Relaxed structures from a DFT study of these cases:
- Hf on In's site with added H near the interface of amorphous HfO2 on amorphous In2O3
- Hf on In's site near the interface of amorphous HfO2 on amorphous In2O3

They can include metastable forms and reference structures, such as a clean host or a free molecule. Learned potentials proposed many of the starting structures, and made any amorphous part.

A periodic cell (HHf41In51O158, charge +2), relaxed in r2SCAN:
251
Lattice="11 0 0 0 11 0 0 0 26.2338" pbc="T T T"
O 10.874 9.497 0.01
Hf 7.716 8.148 0.207
Hf 5.595 5.458 0.311
O 9.523 7.156 0.263
O 5.833 9.459 0.266
O 10.985 4.582 0.407
In 1.808 5.694 0.532
O 3.903 6.426 0.519
In 9.832 0.239 0.62
O 1.064 0.834 0.568
O 7.727 0.88 0.742
O 2.719 3.678 0.991
O 2.771 9.665 1.116
In 5.729 0.331 1.391
In 0.761 2.914 1.402
In 4.297 8.281 1.365
O 3.782 1.262 1.589
O 6.54 7.175 1.66
O 8.651 9.337 1.681
O 9.912 1.989 1.883
In 10.704 8.318 1.881
In 7.927 2.823 2.025
O 5.588 4.578 2.088
O 1.478 7.221 2.066
In 2.118 0.146 2.441
O 6.098 2 2.658
In 4.186 3.051 2.688
O 0.993 4.731 2.908
O 8.247 4.632 3.128
O 0.18 10.186 3.066
O 5.622 10.141 3.236
O 1.371 1.944 3.289
O 4.239 7.471 3.349
In 7.466 9.107 3.335
In 6.493 5.906 3.423
In 10.15 5.342 3.626
O 9.992 7.462 3.748
In 2.357 6.405 3.751
In 10.313 1.393 3.896
O 8.266 1.878 4.077
O 3.493 4.479 4.171
O 7.115 7.519 4.546
O 2.656 10.529 4.495
In 6.341 0.894 4.555
O 4.333 1.941 4.645
In 1.563 3.585 4.656
O 10.413 3.398 4.796
In 4.199 9.011 4.788
In 0.769 9.539 5.009
O 7.836 10.309 5.008
O 2.231 8.01 5.262
In 8.271 3.556 5.392
O 6.386 4.921 5.357
O 1.251 5.571 5.553
O 10.737 0.456 5.7
O 9.181 5.485 5.683
In 8.933 7.524 5.668
In 4.768 3.644 5.803
In 3.181 0.837 6.122
O 5.067 10.642 6.145
O 6.703 2.339 6.204
O 1.854 2.552 6.445
O 10.351 8.877 6.487
O 4.624 7.834 6.59
In 9.017 10.58 6.653
In 10.734 4.913 6.977
In 6.038 6.256 6.991
In 2.605 6.683 6.963
O 4.178 5.156 7.221
O 7.504 7.836 7.226
In 0.344 1.593 7.532
O 4.218 2.296 7.481
O 9.651 3.083 7.47
O 1.905 10.881 7.627
In 5.742 9.302 7.677
In 6.025 1.341 7.878
O 1.537 4.99 8.126
O 7.44 10.742 8.103
O 10.056 6.437 8.291
O 10.174 0.081 8.399
In 2.961 3.595 8.518
O 7.214 5.232 8.608
O 1.714 7.665 8.568
In 0.417 9.261 8.563
In 8.273 7.162 9.093
O 4.758 10.966 9.067
In 8.717 3.512 9.34
O 5.9 7.985 9.289
O 1.506 2.163 9.37
In 2.686 0.347 9.605
O 6.643 2.389 9.599
In 0.684 6.064 9.689
O 9.568 8.835 9.712
H 6.455 9.651 9.905
In 8.757 10.85 9.993
In 6.011 4.439 10.148
O 10.415 4.407 10.07
O 4.022 4.222 10.173
O 1.381 9.96 10.432
O 9.356 1.819 10.635
O 6.711 10.028 10.76
In 5.551 0.921 10.889
In 0.371 2.889 11.095
O 7.82 7.305 11.218
O 7.793 4.235 11.285
O 3.668 7.455 11.344
Hf 5.668 7.863 11.272
O 3.579 1.165 11.365
O 0.485 7.159 11.437
O 1.668 4.732 11.529
O 5.731 5.898 11.717
In 9.678 8.253 11.817
In 1.99 8.608 11.887
In 3.625 5.359 11.999
O 9.005 10.271 12.065
In 8.297 2.567 12.431
O 6.781 1.112 12.474
O 0.943 1.595 12.744
In 7.738 5.751 12.787
O 10.213 3.693 12.882
In 0.232 5.51 12.94
In 3.015 2.258 13.088
O 4.485 3.687 13.1
O 5.811 8.769 13.091
O 0.198 9.038 13.287
In 10.49 10.985 13.341
O 9.501 6.781 13.373
In 7.253 10.269 13.38
O 3.12 9.1 13.557
O 9.27 1.564 14.021
O 7.232 3.528 14.136
O 3.961 6.102 14.129
O 1.615 3.929 14.203
O 6.691 6.056 14.54
O 3.668 1.028 14.616
Hf 0.121 2.665 14.615
O 0.777 6.444 14.737
O 8.773 9.337 14.697
Hf 5.404 4.34 14.811
Hf 4.496 8.124 14.753
In 2.256 10.463 14.857
O 0.505 0.561 15.138
O 6.917 0.4 15.179
Hf 10.466 8.053 15.154
Hf 2.43 5.521 15.522
Hf 7.959 2.255 15.627
O 9.685 3.668 15.648
O 1.222 8.844 15.72
O 6.201 8.469 15.755
O 3.603 3.883 15.912
O 3.883 9.771 16.084
Hf 4.938 0.659 16.219
O 5.916 2.65 16.234
O 9.228 6.563 16.237
O 3.359 7.212 16.31
Hf 7.162 6.88 16.43
Hf 8.11 10.12 16.534
O 9.158 0.88 16.601
O 0.904 2.474 16.594
O 5.714 5.399 16.687
O 10.066 9.391 16.913
Hf 9.399 4.778 17.293
Hf 0.109 0.795 17.419
O 1.749 5.086 17.362
Hf 2.281 8.539 17.41
O 8.045 3.269 17.478
O 6.259 10.745 17.488
O 3.674 1.206 17.632
Hf 2.575 3.15 17.657
O 7.819 8.396 17.736
O 1.548 10.437 17.858
Hf 6.249 4.035 18.004
O 0.667 7.502 18.115
O 7.658 5.658 18.231
O 4.407 3.487 18.542
O 10.616 4.478 18.78
Hf 9.948 8.638 18.836
O 8.494 10.391 18.813
O 1.503 1.696 18.944
O 10.088 1.578 19.044
Hf 6.575 9.688 19.135
O 3.179 9.068 19.202
Hf 2.935 0.174 19.385
Hf 1.212 5.847 19.374
O 5.838 7.854 19.364
O 3.147 6.308 19.547
O 2.136 3.915 19.631
O 9.052 7.22 19.897
O 4.972 10.734 19.912
Hf 0.241 2.949 20.138
O 6.146 4.487 20.075
Hf 7.148 6.42 20.218
O 10.522 9.928 20.247
Hf 8.944 0.616 20.431
Hf 4.103 3.682 20.522
Hf 4.034 7.687 20.513
O 7.21 1.809 20.59
O 0.499 7.444 20.629
O 3.678 1.72 20.773
O 7.199 10.249 21.055
O 0.294 4.926 21.178
O 1.94 10.764 21.206
O 9.584 2.502 21.344
O 8.441 5.145 21.279
Hf 5.634 0.789 21.54
O 5.485 6.665 21.505
Hf 0.859 9.111 21.732
Hf 7.463 3.5 21.829
Hf 9.904 6.542 21.838
O 1.096 2.478 21.987
O 3.203 4.733 21.973
O 7.806 7.599 21.992
O 2.786 8.074 22.04
O 5.381 2.866 22.142
O 9.332 0.131 22.372
O 10.019 8.534 22.634
O 4.261 10.934 22.727
Hf 2.474 1.071 22.823
Hf 8.056 9.564 22.883
Hf 1.324 4.452 23.016
O 6.471 4.792 23.194
O 0.657 6.469 23.2
Hf 10.236 1.792 23.287
Hf 6.492 6.811 23.379
O 6.788 0.334 23.508
O 8.215 2.788 23.517
Hf 4.449 4.402 23.606
O 6.169 8.842 23.636
O 0.816 0.603 23.822
O 3.001 2.827 23.809
O 1.166 9.046 23.816
O 9.217 6.286 23.892
O 10.762 3.663 24.001
O 4.568 6.439 23.962
Hf 2.633 7.316 24
O 2.502 5.233 24.507
Hf 5.032 10.308 24.528
Hf 10.478 7.875 24.679
O 8.591 9.021 24.799
O 3.141 0.429 24.864
O 3.536 8.91 24.924
O 9.359 1.128 25.02
Hf 7.432 1.774 25.093
In 9.401 4.747 25.32
O 6.893 6.563 25.419
O 4.991 3.869 25.494
O 5.491 1.119 25.587
O 1.288 7.384 25.6
Hf 1.783 10.09 25.555
In 3.548 2.239 25.87
O 7.828 3.612 26.193

A periodic cell (HHf41In51O158, charge +4), relaxed in HSE06:
251
Lattice="11 0 0 0 11 0 0 0 26.2338" pbc="T T T"
O 10.852 9.525 0.04
Hf 5.763 5.391 0.311
O 9.547 7.192 0.298
Hf 7.718 8.108 0.263
O 10.998 4.516 0.423
In 1.857 5.592 0.429
O 5.796 9.393 0.405
O 4.007 6.274 0.483
O 0.988 0.89 0.639
In 9.793 0.256 0.665
O 7.715 0.954 0.751
O 2.733 3.605 1.012
In 4.012 8.226 1.106
O 2.658 9.752 1.09
In 5.808 0.279 1.499
In 0.745 2.907 1.474
O 6.803 6.836 1.581
O 3.894 1.244 1.692
O 8.637 9.395 1.725
In 7.9 2.906 1.909
O 1.609 7.166 1.936
In 10.809 8.283 1.872
O 9.828 1.958 2.073
O 5.761 4.415 2.092
In 2.145 0.168 2.485
In 4.257 3.046 2.691
O 6.311 1.939 2.854
O 1.001 4.707 2.974
O 4.236 7.545 3.117
O 0.327 10.097 3.127
O 1.423 1.955 3.329
O 8.338 4.373 3.374
In 6.701 5.817 3.404
In 7.598 9.192 3.455
O 5.797 10.25 3.49
In 2.415 6.395 3.66
O 10.189 7.425 3.749
In 10.205 5.326 3.763
In 10.394 1.452 4.009
O 3.529 4.539 4.075
O 7.354 7.45 4.405
In 4.298 8.929 4.629
O 2.854 10.51 4.574
In 6.327 1.037 4.739
In 1.658 3.574 4.71
O 4.331 2.072 4.762
O 10.499 3.388 4.909
O 8.463 1.424 4.997
In 0.967 9.517 5.048
O 2.403 7.9 5.251
O 6.397 5.149 5.38
O 7.987 9.738 5.44
In 8.383 3.568 5.615
O 1.319 5.519 5.602
O 0.101 0.518 5.706
In 4.819 3.875 5.675
In 9.069 7.679 5.667
O 9.268 5.562 5.752
In 3.304 0.806 6.25
O 6.554 2.696 6.317
O 5.345 0.072 6.396
O 5.003 8.118 6.408
O 10.583 8.952 6.509
In 9.236 10.911 6.54
O 2.136 2.617 6.55
In 10.815 4.949 7.037
In 6.109 6.398 7.042
In 2.582 6.612 6.981
O 4.213 5.115 7.235
O 7.71 7.826 7.348
In 6.375 9.452 7.284
O 9.778 3.132 7.526
In 0.502 1.662 7.58
O 2.03 10.886 7.699
O 7.648 0.07 8.037
In 6.126 1.508 7.968
O 1.645 4.964 8.205
O 4.085 1.705 8.33
O 10.398 6.578 8.269
O 10.296 0.16 8.378
In 3.068 3.554 8.544
O 7.649 5.22 8.49
In 0.53 9.29 8.528
O 1.952 7.688 8.639
O 5.671 6.971 9.068
In 8.604 7.105 9.066
O 1.471 2.27 9.423
In 8.717 3.57 9.367
O 5.508 9.802 9.362
O 6.651 2.754 9.51
In 2.718 0.52 9.662
O 9.681 8.922 9.71
In 0.826 6.044 9.766
In 6.103 5.051 9.896
H 3.092 7.763 9.911
In 8.788 10.925 9.914
O 4.273 4.096 10.221
O 10.372 4.524 10.189
O 6.653 9.87 10.275
O 1.445 10.058 10.35
O 9.324 1.905 10.627
O 3.484 7.771 10.828
Hf 5.643 8.109 10.78
O 7.749 7.395 11.002
In 0.29 2.881 11.105
In 5.298 2.378 11.176
O 3.588 1.288 11.381
O 7.569 4.381 11.377
O 0.426 7.218 11.424
O 1.726 4.862 11.493
O 5.535 6.195 11.672
In 9.588 8.341 11.785
In 1.827 8.752 11.863
In 3.669 5.329 11.988
O 8.724 10.289 12.008
O 6.728 1.309 12.131
In 8.28 2.716 12.434
O 0.877 1.643 12.734
In 7.507 6.015 12.692
In 0.123 5.568 12.849
O 5.659 8.805 12.773
O 10.18 3.738 12.889
O 4.521 3.55 12.976
In 6.837 10.473 13.063
In 2.856 2.259 13.169
O 0.113 9.109 13.208
O 9.369 6.84 13.277
O 3.033 9.047 13.475
In 10.064 10.817 13.627
O 9.185 1.614 13.992
O 3.818 6.062 13.996
O 1.598 3.888 14.147
O 7.136 3.386 14.197
O 6.513 5.968 14.472
O 3.589 0.959 14.574
Hf 0.063 2.639 14.561
Hf 4.442 8.064 14.59
O 8.82 9.336 14.63
O 0.658 6.357 14.707
Hf 5.381 4.222 14.824
In 2.144 10.417 14.759
O 6.826 0.321 15.02
O 0.423 0.544 15.117
Hf 10.36 7.957 15.167
Hf 2.36 5.474 15.455
O 6.187 8.419 15.468
Hf 7.899 2.158 15.654
O 9.612 3.567 15.672
O 1.111 8.835 15.674
O 3.557 3.832 15.836
O 3.795 9.714 16.006
O 9.058 6.452 16.146
Hf 4.859 0.593 16.188
O 3.317 7.182 16.176
O 5.851 2.553 16.256
Hf 7.04 6.822 16.376
Hf 8.01 9.974 16.437
O 0.889 2.468 16.54
O 9.109 0.72 16.55
O 5.672 5.288 16.651
O 9.855 9.034 16.919
Hf 9.304 4.72 17.276
O 1.766 5.052 17.327
Hf 2.281 8.551 17.301
Hf 0.063 0.839 17.399
O 6.25 10.766 17.422
O 7.986 3.19 17.499
O 3.571 1.124 17.585
Hf 2.542 3.118 17.629
O 7.434 8.368 17.619
O 1.348 10.363 17.902
Hf 6.209 3.968 18.021
O 0.725 7.453 18.057
O 7.582 5.617 18.215
O 4.367 3.406 18.53
O 10.588 4.468 18.72
O 8.507 10.249 18.822
O 1.452 1.687 18.912
Hf 10.097 8.623 18.933
O 10.021 1.578 19.013
O 3.153 9.061 19.118
Hf 6.548 9.686 19.091
Hf 1.204 5.823 19.306
Hf 2.87 0.151 19.376
O 5.784 7.892 19.436
O 2.098 3.893 19.599
O 3.126 6.275 19.557
O 8.977 7.287 19.848
O 4.928 10.748 19.87
Hf 0.188 2.949 20.112
O 6.091 4.473 20.062
Hf 7.101 6.426 20.198
O 10.524 9.995 20.326
Hf 8.918 0.572 20.428
Hf 4.061 3.677 20.505
O 0.405 7.513 20.529
Hf 3.983 7.694 20.487
O 7.186 1.809 20.602
O 3.638 1.703 20.769
O 0.25 4.936 21.123
O 7.156 10.264 21.052
O 8.405 5.156 21.248
O 1.94 10.753 21.223
O 9.575 2.463 21.336
Hf 5.589 0.789 21.486
O 5.424 6.641 21.466
Hf 7.411 3.516 21.824
Hf 9.867 6.558 21.82
Hf 0.836 9.119 21.76
O 1.073 2.481 21.969
O 3.163 4.705 21.962
O 7.773 7.577 22.013
O 2.744 8.12 22.017
O 5.344 2.87 22.118
O 9.275 0.134 22.398
O 9.988 8.528 22.642
Hf 2.472 1.103 22.81
O 4.268 10.973 22.764
Hf 8.019 9.557 22.901
Hf 1.298 4.463 22.953
O 0.714 6.507 23.064
O 6.424 4.816 23.176
Hf 10.212 1.79 23.279
Hf 6.364 6.848 23.335
O 8.184 2.792 23.509
O 6.786 0.325 23.588
Hf 4.41 4.397 23.604
O 6.108 8.876 23.615
O 0.815 0.617 23.837
O 3.007 2.819 23.813
O 1.131 9.06 23.846
O 9.329 6.263 23.91
O 4.461 6.454 23.883
O 10.753 3.66 23.967
Hf 2.562 7.318 23.968
O 2.453 5.213 24.486
Hf 5.003 10.32 24.557
Hf 10.442 7.892 24.696
O 8.553 8.996 24.811
O 3.138 0.461 24.886
O 3.482 8.9 25.008
O 9.348 1.173 25.059
Hf 7.402 1.744 25.05
In 9.46 4.722 25.297
O 6.842 6.634 25.335
O 5.037 3.822 25.46
Hf 1.7 10.198 25.525
O 1.226 7.29 25.562
O 5.493 1.061 25.673
In 3.608 2.237 25.888
O 7.806 3.726 26.183

A periodic cell (HHf41In51O158, charge +4), relaxed in HSE06:
251
Lattice="11 0 0 0 11 0 0 0 26.2338" pbc="T T T"
O 7.832 3.655 0.019
O 10.865 9.511 0.034
O 9.554 7.16 0.286
Hf 7.725 8.1 0.265
Hf 5.762 5.37 0.366
O 5.806 9.389 0.378
O 0.017 4.54 0.458
In 1.871 5.61 0.456
O 4.016 6.287 0.493
In 9.819 0.241 0.641
O 1.054 0.856 0.59
O 7.741 0.886 0.773
O 2.748 3.628 0.998
O 2.7 9.722 1.099
In 4.079 8.222 1.15
In 0.798 2.88 1.419
In 5.771 0.271 1.471
O 6.767 6.913 1.635
O 3.849 1.251 1.665
O 8.662 9.322 1.738
In 10.81 8.283 1.86
O 9.938 1.949 1.957
O 1.609 7.183 1.963
In 7.966 2.782 2.084
O 5.714 4.468 2.151
In 2.155 0.16 2.468
O 6.197 1.905 2.766
In 4.301 3.005 2.763
O 1.106 4.738 2.965
O 0.31 10.11 3.093
O 8.389 4.543 3.205
O 4.267 7.516 3.169
O 1.425 1.94 3.313
In 6.691 5.825 3.433
In 7.543 9.152 3.416
O 5.717 10.169 3.422
In 2.478 6.362 3.649
In 10.262 5.304 3.668
O 10.187 7.42 3.753
In 10.394 1.442 3.962
O 8.359 1.849 4.248
O 3.611 4.463 4.206
O 7.296 7.48 4.525
In 4.268 8.965 4.649
O 2.789 10.524 4.581
In 6.441 0.911 4.708
In 1.694 3.572 4.68
O 4.436 1.95 4.758
O 10.536 3.414 4.851
In 0.912 9.515 5.002
O 2.352 7.935 5.205
O 7.891 10.232 5.178
O 6.51 4.931 5.385
In 8.4 3.566 5.507
O 1.399 5.526 5.62
In 9.112 7.562 5.615
O 10.871 0.461 5.716
O 9.323 5.527 5.742
In 4.924 3.621 5.884
In 3.317 0.823 6.227
O 6.794 2.4 6.344
O 4.837 7.887 6.409
O 5.28 10.839 6.425
O 2.001 2.58 6.481
O 10.521 8.908 6.513
In 9.165 10.621 6.69
In 2.809 6.596 6.845
In 10.89 4.961 7.015
In 6.21 6.307 6.955
O 7.718 7.923 7.245
O 4.349 5.135 7.251
In 0.461 1.665 7.519
O 9.813 3.157 7.503
In 6.058 9.243 7.527
O 4.281 2.223 7.663
O 2.036 10.932 7.736
In 6.127 1.339 8.036
O 1.743 5.093 8.213
O 10.421 6.59 8.297
O 7.588 10.791 8.253
O 10.299 0.172 8.39
O 7.637 5.258 8.436
O 2.039 7.797 8.467
In 0.526 9.35 8.534
In 3.061 3.597 8.566
O 5.777 7.124 9.014
In 8.575 7.168 9.017
H 2.742 8.045 9.087
In 8.708 3.556 9.316
O 1.524 2.25 9.388
O 5.146 9.633 9.417
O 4.865 0.042 9.494
O 6.652 2.74 9.491
In 2.725 0.467 9.737
O 9.718 8.945 9.689
In 6.108 5.047 9.839
In 0.791 5.952 9.806
In 8.898 10.978 9.966
O 10.39 4.445 10.13
O 4.289 4.121 10.22
O 1.51 9.934 10.356
O 9.377 1.92 10.626
Hf 5.41 8.002 10.865
O 7.763 7.477 10.962
In 0.343 2.869 11.111
O 3.455 7.463 11.085
In 5.295 2.359 11.2
O 7.642 4.388 11.3
O 3.456 1.498 11.397
O 0.414 7.167 11.409
O 1.692 4.771 11.525
O 5.614 6.119 11.662
In 9.603 8.332 11.765
In 1.874 8.632 11.898
O 6.782 1.256 12.036
In 3.643 5.391 11.969
O 8.777 10.301 11.977
In 8.288 2.716 12.41
O 5.744 9.019 12.524
In 7.564 6.015 12.626
O 0.832 1.607 12.776
O 10.172 3.733 12.888
In 0.121 5.551 12.895
O 4.517 3.603 12.979
In 2.829 2.341 13.228
O 0.128 9.09 13.187
In 6.957 10.505 13.153
O 9.386 6.859 13.279
O 3.057 9.152 13.476
In 10.169 10.863 13.561
O 9.177 1.6 13.996
O 3.822 6.091 14.032
O 7.089 3.272 14.141
O 1.557 3.902 14.172
O 6.672 5.828 14.45
O 3.6 1.009 14.598
Hf 0.021 2.645 14.593
O 8.837 9.419 14.626
O 0.685 6.398 14.708
Hf 4.274 8.082 14.705
Hf 5.4 4.22 14.799
In 2.154 10.482 14.788
O 6.842 0.341 15.065
O 0.421 0.564 15.156
Hf 10.368 7.995 15.164
O 6.109 8.305 15.267
Hf 2.358 5.463 15.484
Hf 7.897 2.193 15.665
O 9.576 3.611 15.662
O 1.123 8.872 15.675
O 3.547 3.832 15.834
O 9.087 6.493 16.148
O 3.773 9.741 16.065
Hf 4.861 0.643 16.223
O 3.264 7.191 16.245
O 5.849 2.59 16.265
Hf 7.042 6.831 16.301
Hf 8.071 10.052 16.474
O 9.134 0.795 16.589
O 0.868 2.507 16.561
O 5.647 5.337 16.618
O 9.86 9.047 16.928
Hf 9.295 4.766 17.293
O 1.758 5.064 17.346
Hf 0.07 0.878 17.442
Hf 2.24 8.591 17.36
O 6.268 10.837 17.439
O 7.969 3.239 17.503
O 7.331 8.43 17.498
O 3.559 1.149 17.604
Hf 2.536 3.137 17.659
Hf 6.192 4.029 18.01
O 1.318 10.376 17.952
O 0.713 7.465 18.076
O 7.569 5.666 18.188
O 4.363 3.439 18.536
O 10.577 4.496 18.736
O 8.514 10.246 18.803
O 1.454 1.714 18.931
O 10.021 1.6 19.042
Hf 10.11 8.643 18.957
O 3.159 9.092 19.141
Hf 6.541 9.704 19.084
Hf 1.203 5.838 19.337
Hf 2.883 0.176 19.42
O 5.796 7.909 19.436
O 2.1 3.916 19.618
O 3.119 6.315 19.56
O 8.947 7.33 19.823
O 4.943 10.764 19.887
Hf 0.185 2.975 20.143
O 6.092 4.499 20.056
Hf 7.099 6.443 20.216
Hf 8.918 0.58 20.447
O 10.515 10.013 20.351
Hf 4.077 3.684 20.525
O 0.389 7.525 20.544
Hf 3.996 7.713 20.504
O 7.197 1.817 20.616
O 3.639 1.715 20.783
O 7.179 10.261 21.041
O 0.254 4.949 21.143
O 8.416 5.161 21.237
O 1.934 10.766 21.232
O 9.571 2.481 21.359
Hf 5.619 0.792 21.526
O 5.434 6.67 21.482
Hf 7.433 3.519 21.844
Hf 9.86 6.563 21.849
Hf 0.838 9.131 21.783
O 1.077 2.5 21.982
O 3.174 4.713 21.971
O 7.787 7.569 22.027
O 2.738 8.123 22.019
O 5.358 2.875 22.122
O 9.275 0.147 22.409
O 9.989 8.535 22.654
Hf 2.479 1.113 22.827
O 4.258 10.96 22.75
Hf 8.024 9.569 22.914
Hf 1.302 4.47 22.983
O 0.704 6.515 23.089
O 6.43 4.824 23.167
Hf 10.214 1.802 23.301
Hf 6.388 6.846 23.368
O 8.185 2.801 23.534
O 6.77 0.342 23.556
Hf 4.418 4.41 23.622
O 6.126 8.875 23.621
O 0.819 0.62 23.831
O 3.012 2.832 23.826
O 9.324 6.247 23.919
O 4.478 6.465 23.889
O 1.137 9.062 23.852
O 10.761 3.669 24.003
Hf 2.579 7.33 23.98
O 2.471 5.227 24.492
Hf 5.016 10.329 24.546
Hf 10.456 7.879 24.701
O 8.562 8.99 24.816
O 3.155 0.465 24.878
O 3.499 8.91 24.987
O 9.353 1.166 25.055
Hf 7.422 1.786 25.121
In 9.451 4.727 25.362
O 6.86 6.594 25.371
O 5.059 3.832 25.472
Hf 1.736 10.186 25.539
O 1.248 7.303 25.573
O 5.51 1.069 25.667
In 3.618 2.24 25.904

A periodic cell (HHf41In51O158, charge +3, net moment 1 μB), relaxed in HSE06:
251
Lattice="11 0 0 0 11 0 0 0 26.2338" pbc="T T T"
O 10.864 9.519 0.03
Hf 7.717 8.13 0.246
O 9.529 7.18 0.294
O 5.784 9.438 0.343
O 10.996 4.546 0.431
Hf 5.677 5.454 0.354
In 1.829 5.644 0.504
O 3.946 6.372 0.508
O 1.021 0.873 0.597
In 9.804 0.247 0.661
O 7.716 0.91 0.781
O 2.722 3.654 0.999
O 2.697 9.729 1.103
In 4.124 8.275 1.253
In 5.728 0.323 1.44
In 0.757 2.9 1.434
O 3.797 1.276 1.633
O 6.647 7.034 1.621
O 8.658 9.368 1.691
In 10.769 8.307 1.878
O 9.891 1.972 1.974
O 1.551 7.196 2.009
In 7.923 2.846 2.067
O 5.666 4.554 2.136
In 2.107 0.17 2.467
O 6.122 1.986 2.723
In 4.227 3.07 2.674
O 1.037 4.725 2.936
O 8.326 4.638 3.13
O 0.263 10.117 3.085
O 1.365 1.95 3.324
O 4.219 7.566 3.256
O 5.672 10.219 3.342
In 6.641 5.928 3.418
In 7.523 9.238 3.365
In 10.206 5.32 3.639
In 2.391 6.437 3.727
O 10.115 7.42 3.739
In 10.307 1.496 3.987
O 3.541 4.518 4.118
O 8.268 2 4.228
O 7.245 7.589 4.476
O 2.737 10.551 4.524
In 6.369 0.958 4.627
In 1.647 3.591 4.669
In 4.253 9.022 4.748
O 4.344 2.025 4.755
O 10.502 3.451 4.891
In 0.852 9.557 5.019
O 7.931 10.416 5.01
O 2.283 8.011 5.264
O 6.466 5.066 5.392
In 8.3 3.627 5.533
O 1.373 5.566 5.574
In 9.019 7.541 5.613
O 10.8 0.478 5.705
In 4.848 3.792 5.7
O 9.255 5.515 5.715
In 3.227 0.833 6.163
O 5.188 10.749 6.247
O 6.596 2.506 6.285
O 1.934 2.571 6.481
O 4.71 7.877 6.5
O 10.436 8.878 6.473
In 9.109 10.565 6.657
In 10.822 4.894 6.961
In 2.653 6.686 6.956
In 6.059 6.316 7.109
O 4.237 5.08 7.228
O 7.635 7.861 7.219
In 0.377 1.596 7.54
O 9.664 3.101 7.474
O 1.925 10.826 7.6
In 5.899 9.277 7.694
In 6.03 1.295 7.843
O 4.03 1.846 7.967
O 1.59 4.986 8.142
O 7.523 10.792 8.053
O 10.223 6.443 8.276
O 10.228 0.072 8.4
In 2.967 3.547 8.506
O 7.325 5.184 8.615
O 1.882 7.647 8.646
In 0.515 9.253 8.563
In 8.437 7.104 9.017
O 5.768 7.61 9.001
O 4.932 10.63 9.176
In 8.707 3.477 9.346
O 1.457 2.166 9.376
In 2.776 0.411 9.494
O 6.625 2.391 9.553
In 0.735 5.998 9.737
O 9.646 8.824 9.691
H 3.163 7.693 9.986
In 8.77 10.812 9.951
O 4.017 4.261 10.141
O 10.374 4.397 10.098
In 5.998 4.483 10.092
O 1.457 10.03 10.347
O 6.637 9.944 10.534
O 9.297 1.803 10.638
In 5.659 0.899 10.832
O 3.536 7.719 10.9
Hf 5.714 8.001 10.958
In 0.35 2.865 11.102
O 7.764 7.353 11.057
O 3.697 1.181 11.222
O 7.675 4.242 11.344
O 0.476 7.187 11.432
O 1.642 4.808 11.488
O 5.597 6.052 11.571
In 9.641 8.24 11.778
In 1.848 8.743 11.885
In 3.609 5.325 11.975
O 8.852 10.196 12.045
In 8.275 2.575 12.448
O 6.777 1.077 12.473
O 1.089 1.716 12.75
In 7.569 5.858 12.69
O 10.194 3.673 12.861
In 0.181 5.513 12.945
O 5.684 8.771 12.874
In 3.128 2.155 12.969
O 4.454 3.707 13.108
O 9.39 6.753 13.271
O 0.117 9.029 13.272
O 3.061 9.21 13.448
In 7.09 10.208 13.382
In 10.156 10.795 13.641
O 3.643 6.296 13.885
O 9.269 1.58 14.024
O 7.213 3.368 14.201
O 1.516 4.077 14.205
O 6.497 5.928 14.433
Hf 0.157 2.665 14.545
O 3.711 1.016 14.581
Hf 4.395 8.132 14.6
O 8.783 9.392 14.668
Hf 5.435 4.167 14.849
O 0.652 6.44 14.79
In 2.219 10.514 14.808
O 0.48 0.567 15.115
O 6.918 0.333 15.186
Hf 10.418 7.995 15.194
O 6.183 8.412 15.444
Hf 2.386 5.531 15.464
Hf 7.988 2.178 15.68
O 9.688 3.579 15.685
O 1.165 8.901 15.7
O 3.585 3.905 15.869
O 3.828 9.764 16.036
O 9.062 6.482 16.141
Hf 4.925 0.625 16.236
O 3.369 7.222 16.223
O 5.91 2.575 16.283
Hf 7.048 6.85 16.362
O 0.98 2.481 16.534
O 9.198 0.762 16.615
Hf 8.073 10.041 16.573
O 5.721 5.3 16.66
O 9.898 9.046 16.946
Hf 9.348 4.758 17.272
O 1.784 5.096 17.349
Hf 2.316 8.581 17.335
Hf 0.141 0.89 17.437
O 8.04 3.223 17.507
O 6.269 10.788 17.514
O 3.622 1.157 17.614
Hf 2.589 3.179 17.642
O 7.432 8.38 17.63
O 1.397 10.398 17.936
Hf 6.261 3.999 18.045
O 0.758 7.486 18.08
O 7.619 5.64 18.235
O 4.412 3.444 18.55
O 10.614 4.495 18.732
O 8.53 10.259 18.826
O 1.497 1.731 18.932
O 10.072 1.595 19.044
Hf 10.138 8.633 18.967
O 3.193 9.085 19.145
Hf 6.559 9.681 19.15
Hf 1.234 5.847 19.326
Hf 2.918 0.18 19.408
O 5.802 7.886 19.462
O 2.135 3.929 19.617
O 3.15 6.311 19.574
O 8.999 7.308 19.864
O 4.957 10.743 19.936
Hf 0.222 2.98 20.138
O 6.129 4.489 20.089
Hf 7.128 6.435 20.224
O 10.542 10.014 20.348
Hf 8.948 0.596 20.445
Hf 4.096 3.689 20.53
O 0.428 7.536 20.549
Hf 4.008 7.711 20.525
O 7.214 1.822 20.615
O 3.663 1.724 20.789
O 0.279 4.959 21.14
O 7.203 10.271 21.063
O 1.957 10.768 21.23
O 8.434 5.166 21.269
O 9.595 2.487 21.354
O 5.448 6.653 21.503
Hf 5.638 0.799 21.552
Hf 7.445 3.523 21.849
Hf 9.886 6.569 21.847
Hf 0.859 9.139 21.79
O 1.1 2.508 21.98
O 3.192 4.722 21.978
O 7.793 7.588 22.024
O 2.753 8.121 22.044
O 5.374 2.877 22.142
O 9.294 0.152 22.405
O 10.002 8.542 22.654
Hf 2.488 1.114 22.821
O 4.263 10.971 22.758
Hf 8.036 9.577 22.913
Hf 1.316 4.478 22.986
O 0.707 6.516 23.101
O 6.448 4.82 23.192
Hf 10.224 1.803 23.303
Hf 6.411 6.847 23.37
O 6.777 0.346 23.548
O 8.205 2.799 23.533
Hf 4.429 4.42 23.626
O 6.135 8.877 23.63
O 0.824 0.619 23.818
O 3.015 2.842 23.824
O 9.315 6.265 23.919
O 4.503 6.468 23.929
O 1.137 9.06 23.86
O 10.768 3.674 23.991
Hf 2.588 7.331 24.007
O 2.477 5.235 24.498
Hf 5.012 10.328 24.555
Hf 10.456 7.891 24.707
O 8.567 9.01 24.814
O 3.143 0.474 24.88
O 3.491 8.933 24.969
O 9.357 1.154 25.057
Hf 7.43 1.788 25.121
In 9.434 4.724 25.333
O 6.872 6.597 25.379
O 5.017 3.878 25.502
Hf 1.736 10.183 25.544
O 5.497 1.108 25.637
O 1.238 7.31 25.587
In 3.584 2.261 25.884
O 7.842 3.636 26.225
